Relaxed surfaces of SrRu2P2 (I4/mmm)

Miller indices refer to the conventional cell with roughly a = 4.0 Å, c = 11.3 Å. A slab's termination, or an adsorbate's site, needn't be the most stable one. Unless it was free, the lattice is the bulk crystal's, which may come from another functional.

A (001) slab (8 P, 8 Ru and 4 Sr atoms), relaxed in r2SCAN:
20
Lattice="5.7022 0 0 0 5.7022 0 0 0 26.7198" pbc="T T F"
Sr 0 0 8.042
P 2.851 0 9.324
P 0 2.851 9.324
Ru 1.436 1.436 10.508
Ru 4.266 1.436 10.508
Ru 1.436 4.266 10.508
Ru 4.266 4.266 10.508
P 0 0 11.624
P 2.851 2.851 11.635
Sr 2.851 0 13.36
Sr 0 2.851 13.36
P 0 0 15.084
P 2.851 2.851 15.096
Ru 1.415 1.415 16.212
Ru 4.287 1.415 16.212
Ru 1.415 4.287 16.212
Ru 4.287 4.287 16.212
P 2.851 0 17.396
P 0 2.851 17.396
Sr 2.851 2.851 18.678

A (001) slab with H added as an adsorbate (1 H, 16 P, 16 Ru and 8 Sr atoms), relaxed in r2SCAN with the first 22 atoms held:
41
Lattice="5.7022 5.7022 0 -5.7022 5.7022 0 0 0 26.7198" pbc="T T F"
Sr 0 0 6.792
Sr 0 5.702 6.792
P 0 2.851 8.074
P -2.851 5.702 8.074
P 2.851 5.702 8.074
P 0 8.553 8.074
Ru -1.436 1.436 9.258
Ru 1.436 1.436 9.258
Ru -4.266 4.266 9.258
Ru -1.436 4.266 9.258
Ru 1.436 4.266 9.258
Ru 4.266 4.266 9.258
Ru -1.436 7.138 9.258
Ru 1.436 7.138 9.258
P 0 0 10.374
P -2.851 2.851 10.385
P 2.851 2.851 10.385
P 0 5.702 10.374
Sr 0 2.851 12.11
Sr -2.851 5.702 12.11
Sr 2.851 5.702 12.11
Sr 0 8.553 12.11
P 0 0.007 13.857
P -2.851 2.851 13.856
P 2.851 2.851 13.856
P 0 5.695 13.857
Ru -4.283 4.289 14.962
Ru -1.427 4.288 14.989
Ru 1.427 4.288 14.989
Ru 4.283 4.289 14.962
Ru -4.276 7.116 14.989
Ru -1.42 7.115 14.962
Ru 1.42 7.115 14.962
Ru 4.276 7.116 14.989
P 0 2.851 16.062
P 0 8.553 16.142
P -2.851 5.702 16.188
P 2.851 5.702 16.188
Sr -2.796 8.553 17.446
Sr 2.796 8.553 17.446
H 0 2.851 17.579

A (001) slab with H added as an adsorbate (1 H, 16 P, 16 Ru and 8 Sr atoms), relaxed in r2SCAN with the first 22 atoms held:
41
Lattice="5.7022 5.7022 0 -5.7022 5.7022 0 0 0 26.7198" pbc="T T F"
Sr 0 0 6.792
Sr 0 5.702 6.792
P 0 2.851 8.074
P -2.851 5.702 8.074
P 2.851 5.702 8.074
P 0 8.553 8.074
Ru -1.436 1.436 9.258
Ru 1.436 1.436 9.258
Ru -4.266 4.266 9.258
Ru -1.436 4.266 9.258
Ru 1.436 4.266 9.258
Ru 4.266 4.266 9.258
Ru -1.436 7.138 9.258
Ru 1.436 7.138 9.258
P 0 0 10.374
P -2.851 2.851 10.385
P 2.851 2.851 10.385
P 0 5.702 10.374
Sr 0 2.851 12.11
Sr -2.851 5.702 12.11
Sr 2.851 5.702 12.11
Sr 0 8.553 12.11
P -0.002 0.022 13.8
P -2.833 2.851 13.808
P 2.829 2.851 13.828
P -0.002 5.68 13.8
Ru -1.418 1.422 14.946
Ru -4.282 4.289 14.9
Ru -1.418 4.28 14.946
Ru 4.28 4.291 14.913
Ru -1.422 7.114 14.913
Ru 1.42 7.115 14.9
Ru 1.41 1.42 14.957
Ru 1.41 4.282 14.957
P 0.003 8.553 16.02
P -0.007 2.851 16.125
P -2.854 5.7 16.086
P 2.848 5.704 16.086
Sr 2.75 8.553 17.47
Sr -2.677 8.553 17.677
H -1.322 8.553 19.475

A (001) slab with CH3 added as an adsorbate (1 C, 3 H, 16 P, 16 Ru and 8 Sr atoms), relaxed in r2SCAN with the first 22 atoms held:
44
Lattice="5.7022 5.7022 0 -5.7022 5.7022 0 0 0 26.7198" pbc="T T F"
Sr 0 0 6.792
Sr 0 5.702 6.792
P 0 2.851 8.074
P -2.851 5.702 8.074
P 2.851 5.702 8.074
P 0 8.553 8.074
Ru -1.436 1.436 9.258
Ru 1.436 1.436 9.258
Ru -4.266 4.266 9.258
Ru -1.436 4.266 9.258
Ru 1.436 4.266 9.258
Ru 4.266 4.266 9.258
Ru -1.436 7.138 9.258
Ru 1.436 7.138 9.258
P 0 0 10.374
P -2.851 2.851 10.385
P 2.851 2.851 10.385
P 0 5.702 10.374
Sr 0 2.851 12.11
Sr -2.851 5.702 12.11
Sr 2.851 5.702 12.11
Sr 0 8.553 12.11
P 0.002 0.057 13.803
P -2.797 2.851 13.811
P 2.801 2.851 13.824
P 0.002 5.645 13.803
Ru -4.27 4.299 14.87
Ru 4.275 4.299 14.878
Ru -1.428 7.105 14.878
Ru 1.432 7.105 14.87
Ru -1.413 1.427 14.984
Ru 1.413 1.427 14.991
Ru -1.413 4.275 14.984
Ru 1.413 4.276 14.991
P 0.007 8.553 15.91
P -2.85 5.702 16.101
P 2.853 5.703 16.101
P -0.003 2.851 16.18
Sr 2.568 8.553 17.548
Sr -2.483 8.553 17.669
H 0.226 7.647 18.809
H 0.226 9.46 18.809
C -0.235 8.553 19.236
H -0.076 8.553 20.318

A (001) slab with CH3 added as an adsorbate (1 C, 3 H, 16 P, 16 Ru and 8 Sr atoms), relaxed in r2SCAN with the first 22 atoms held:
44
Lattice="5.7022 5.7022 0 -5.7022 5.7022 0 0 0 26.7198" pbc="T T F"
Sr 0 0 6.792
Sr 0 5.702 6.792
P 0 2.851 8.074
P -2.851 5.702 8.074
P 2.851 5.702 8.074
P 0 8.553 8.074
Ru -1.436 1.436 9.258
Ru 1.436 1.436 9.258
Ru -4.266 4.266 9.258
Ru -1.436 4.266 9.258
Ru 1.436 4.266 9.258
Ru 4.266 4.266 9.258
Ru -1.436 7.138 9.258
Ru 1.436 7.138 9.258
P 0 0 10.374
P -2.851 2.851 10.385
P 2.851 2.851 10.385
P 0 5.702 10.374
Sr 0 2.851 12.11
Sr -2.851 5.702 12.11
Sr 2.851 5.702 12.11
Sr 0 8.553 12.11
P 0 0.031 13.863
P -2.84 2.851 13.852
P 2.825 2.851 13.869
P 0 5.671 13.863
Ru -4.281 4.295 14.946
Ru 4.277 4.297 14.947
Ru -1.426 7.108 14.947
Ru 1.421 7.109 14.946
Ru -1.429 4.283 15.005
Ru 1.421 4.286 15.029
Ru -4.281 7.118 15.029
Ru 4.273 7.122 15.005
P -0.007 2.851 16.116
P -0.002 8.553 16.098
P -2.849 5.695 16.2
P 2.853 5.709 16.2
Sr -2.674 8.553 17.422
Sr 2.655 8.553 17.439
C -0.133 2.851 18.03
H -0.648 1.941 18.361
H -0.648 3.761 18.361
H 0.803 2.851 18.607

A (001) slab with CH3 added as an adsorbate (1 C, 3 H, 16 P, 16 Ru and 8 Sr atoms), relaxed in r2SCAN with the first 22 atoms held:
44
Lattice="5.7022 5.7022 0 -5.7022 5.7022 0 0 0 26.7198" pbc="T T F"
Sr 0 0 6.792
Sr 0 5.702 6.792
P 0 2.851 8.074
P -2.851 5.702 8.074
P 2.851 5.702 8.074
P 0 8.553 8.074
Ru -1.436 1.436 9.258
Ru 1.436 1.436 9.258
Ru -4.266 4.266 9.258
Ru -1.436 4.266 9.258
Ru 1.436 4.266 9.258
Ru 4.266 4.266 9.258
Ru -1.436 7.138 9.258
Ru 1.436 7.138 9.258
P 0 0 10.374
P -2.851 2.851 10.385
P 2.851 2.851 10.385
P 0 5.702 10.374
Sr 0 2.851 12.11
Sr -2.851 5.702 12.11
Sr 2.851 5.702 12.11
Sr 0 8.553 12.11
P -0.024 5.702 13.845
P -2.86 2.87 13.859
P -5.664 5.702 13.878
P -2.86 8.534 13.859
Ru -1.409 1.424 14.945
Ru 1.404 4.279 14.945
Ru 1.404 7.125 14.945
Ru -1.409 9.981 14.945
Ru 1.422 1.424 15.04
Ru -1.414 4.276 14.991
Ru -1.414 7.129 14.991
Ru 1.422 9.98 15.04
P -2.823 5.702 16.117
P 2.849 5.702 16.095
P -0.014 2.859 16.199
P -0.014 8.546 16.199
Sr 2.819 3.038 17.43
Sr 2.819 8.366 17.43
C -2.683 5.702 18.028
H -2.076 4.864 18.399
H -2.076 6.541 18.399
H -3.664 5.702 18.514

A (001) slab (16 P, 16 Ru and 8 Sr atoms), relaxed in r2SCAN with the first 22 atoms held:
40
Lattice="5.7022 5.7022 0 -5.7022 5.7022 0 0 0 26.7198" pbc="T T F"
Sr 0 0 6.792
Sr 0 5.702 6.792
P 0 2.851 8.074
P -2.851 5.702 8.074
P 2.851 5.702 8.074
P 0 8.553 8.074
Ru -1.436 1.436 9.258
Ru 1.436 1.436 9.258
Ru -4.266 4.266 9.258
Ru -1.436 4.266 9.258
Ru 1.436 4.266 9.258
Ru 4.266 4.266 9.258
Ru -1.436 7.138 9.258
Ru 1.436 7.138 9.258
P 0 0 10.374
P -2.851 2.851 10.385
P 2.851 2.851 10.385
P 0 5.702 10.374
Sr 0 2.851 12.11
Sr -2.851 5.702 12.11
Sr 2.851 5.702 12.11
Sr 0 8.553 12.11
P -2.849 2.851 13.839
P 2.85 2.851 13.84
P -5.701 5.702 13.83
P 0.002 5.702 13.83
Ru -1.413 1.415 14.954
Ru -4.285 4.287 14.954
Ru -1.413 4.287 14.954
Ru 1.416 4.287 14.956
Ru 4.287 4.287 14.953
Ru -4.286 7.117 14.956
Ru -1.415 7.118 14.953
Ru 1.417 7.118 14.954
P 0 2.851 16.139
P -2.849 5.702 16.139
P 2.853 5.703 16.139
P 0.001 8.553 16.137
Sr -2.846 8.553 17.418
Sr 2.85 8.553 17.421
